Relaxed point defects in NdCdPO (R-3m)

Each is one defect in a periodic cell, named by the atoms that it adds and removes. Nearby atoms may have rearranged, and its site needn't be the most stable one. Unless it was free, the lattice is the bulk crystal's, which may come from another functional.

N in place of one O atom (Cd14NNd14O13P14, charge +1), loosely relaxed in r2SCAN:
56
Lattice="8.2733 7.1649 0 -2.0683 10.7473 0 0 4.7766 10.6332" pbc="T T T"
Cd 2.197 8.319 0.939
Cd -0.027 4.763 0.953
Cd 4.141 4.774 0.992
Cd 6.219 8.365 0.979
Cd 0.004 11.937 0.954
Cd 4.126 11.88 0.994
Cd 6.211 15.536 0.956
P 0.118 9.492 1.764
P 0 2.375 1.873
P 2.047 5.934 1.866
P 2.072 13.117 1.873
P 6.192 13.132 1.852
P 4.141 16.738 1.919
P 4.209 9.505 2.021
Nd 6.456 17.754 3.658
Nd 2.044 3.543 3.849
Nd 3.978 7.056 3.836
Nd 6.221 10.912 3.843
Nd 4.106 14.358 3.84
Nd 0.002 7.14 3.865
Nd 2.118 10.748 3.864
O 2.028 8.33 4.436
O 0.067 11.92 4.406
O 4.161 12.013 4.432
O 1.995 15.511 4.445
O 6.244 15.467 4.395
O -0.014 4.792 4.451
O 4.954 18.673 5.046
N 5.957 18.055 6.049
O 4.127 7.216 6.141
O 6.135 10.743 6.149
O -0.019 7.154 6.185
O 2.091 10.75 6.169
O -0.029 14.323 6.176
O 4.101 14.385 6.161
Nd -0.051 11.99 6.709
Nd 6.135 15.557 6.702
Nd -0.018 4.791 6.773
Nd 2.03 8.38 6.751
Nd 4.115 11.963 6.751
Nd 2.047 15.553 6.762
Nd 4.029 19.173 7.043
P 2.039 6.007 8.736
P -0.074 9.588 8.684
P 2.064 13.167 8.746
P 6.187 13.159 8.744
P 4.057 9.61 8.843
P 4.085 16.729 8.833
P 6.17 20.351 8.813
Cd -0.027 7.2 9.616
Cd 1.962 10.778 9.605
Cd 4.14 14.328 9.611
Cd 0.008 14.36 9.618
Cd 6.171 17.935 9.634
Cd 6.159 10.798 9.696
Cd 2.012 17.934 9.694
